Relaxed structures: Rb3PoF

In Rb3PoF, every Rb atom was replaced by Cs or Tl. Each began in the structure of Rb3PoF, and the atoms and the lattice relaxed within its symmetry.

Rb3PoF (Pm-3m), relaxed in r2SCAN (VASP):
{"group": "Pm-3m", "cell": {"a": 5.59}, "sites": [["F", "1b", 0.5, 0.5, 0.5], ["Po", "1a", 0, 0, 0], ["Rb", "3c", 0, 0.5, 0.5]]}

Rb3PoF (Pm-3m), relaxed in PBEsol (VASP):
{"group": "Pm-3m", "cell": {"a": 5.535}, "sites": [["F", "1b", 0.5, 0.5, 0.5], ["Po", "1a", 0, 0, 0], ["Rb", "3c", 0, 0.5, 0.5]]}

Rb3PoF (Pm-3m), relaxed in mBEEF (VASP):
{"group": "Pm-3m", "cell": {"a": 5.658}, "sites": [["F", "1b", 0.5, 0.5, 0.5], ["Po", "1a", 0, 0, 0], ["Rb", "3c", 0, 0.5, 0.5]]}

Rb3PoF (Pm-3m), relaxed in B1WC (VASP):
{"group": "Pm-3m", "cell": {"a": 5.532}, "sites": [["F", "1b", 0.5, 0.5, 0.5], ["Po", "1a", 0, 0, 0], ["Rb", "3c", 0, 0.5, 0.5]]}

Rb3PoF (Pm-3m), relaxed in HSE06 (VASP):
{"group": "Pm-3m", "cell": {"a": 5.624}, "sites": [["F", "1b", 0.5, 0.5, 0.5], ["Po", "1a", 0, 0, 0], ["Rb", "3c", 0, 0.5, 0.5]]}

Rb3PoF (Pm-3m), relaxed in LDA (SIESTA):
{"group": "Pm-3m", "cell": {"a": 5.372}, "sites": [["F", "1b", 0.5, 0.5, 0.5], ["Po", "1a", 0, 0, 0], ["Rb", "3c", 0, 0.5, 0.5]]}

Cs3PoF (Pm-3m), relaxed in PBEsol (VASP):
{"group": "Pm-3m", "cell": {"a": 5.815}, "sites": [["Cs", "3c", 0, 0.5, 0.5], ["F", "1b", 0.5, 0.5, 0.5], ["Po", "1a", 0, 0, 0]]}

Cs3PoF (Pm-3m), relaxed in HSE06 (VASP):
{"group": "Pm-3m", "cell": {"a": 5.931}, "sites": [["Cs", "3c", 0, 0.5, 0.5], ["F", "1b", 0.5, 0.5, 0.5], ["Po", "1a", 0, 0, 0]]}

Cs3PoF (Pm-3m), relaxed in LDA (SIESTA):
{"group": "Pm-3m", "cell": {"a": 5.634}, "sites": [["Cs", "3c", 0, 0.5, 0.5], ["F", "1b", 0.5, 0.5, 0.5], ["Po", "1a", 0, 0, 0]]}

Tl3PoF (Pm-3m), relaxed in PBEsol (VASP):
{"group": "Pm-3m", "cell": {"a": 5.22}, "sites": [["F", "1b", 0.5, 0.5, 0.5], ["Po", "1a", 0, 0, 0], ["Tl", "3c", 0, 0.5, 0.5]]}

Tl3PoF (Pm-3m), relaxed in mBEEF (VASP):
{"group": "Pm-3m", "cell": {"a": 5.355}, "sites": [["F", "1b", 0.5, 0.5, 0.5], ["Po", "1a", 0, 0, 0], ["Tl", "3c", 0, 0.5, 0.5]]}

Tl3PoF (Pm-3m), relaxed in B1WC (VASP):
{"group": "Pm-3m", "cell": {"a": 5.209}, "sites": [["F", "1b", 0.5, 0.5, 0.5], ["Po", "1a", 0, 0, 0], ["Tl", "3c", 0, 0.5, 0.5]]}

Tl3PoF (Pm-3m), relaxed in HSE06 (VASP):
{"group": "Pm-3m", "cell": {"a": 5.344}, "sites": [["F", "1b", 0.5, 0.5, 0.5], ["Po", "1a", 0, 0, 0], ["Tl", "3c", 0, 0.5, 0.5]]}

Tl3PoF (Pm-3m), relaxed in LDA (SIESTA):
{"group": "Pm-3m", "cell": {"a": 5.139}, "sites": [["F", "1b", 0.5, 0.5, 0.5], ["Po", "1a", 0, 0, 0], ["Tl", "3c", 0, 0.5, 0.5]]}
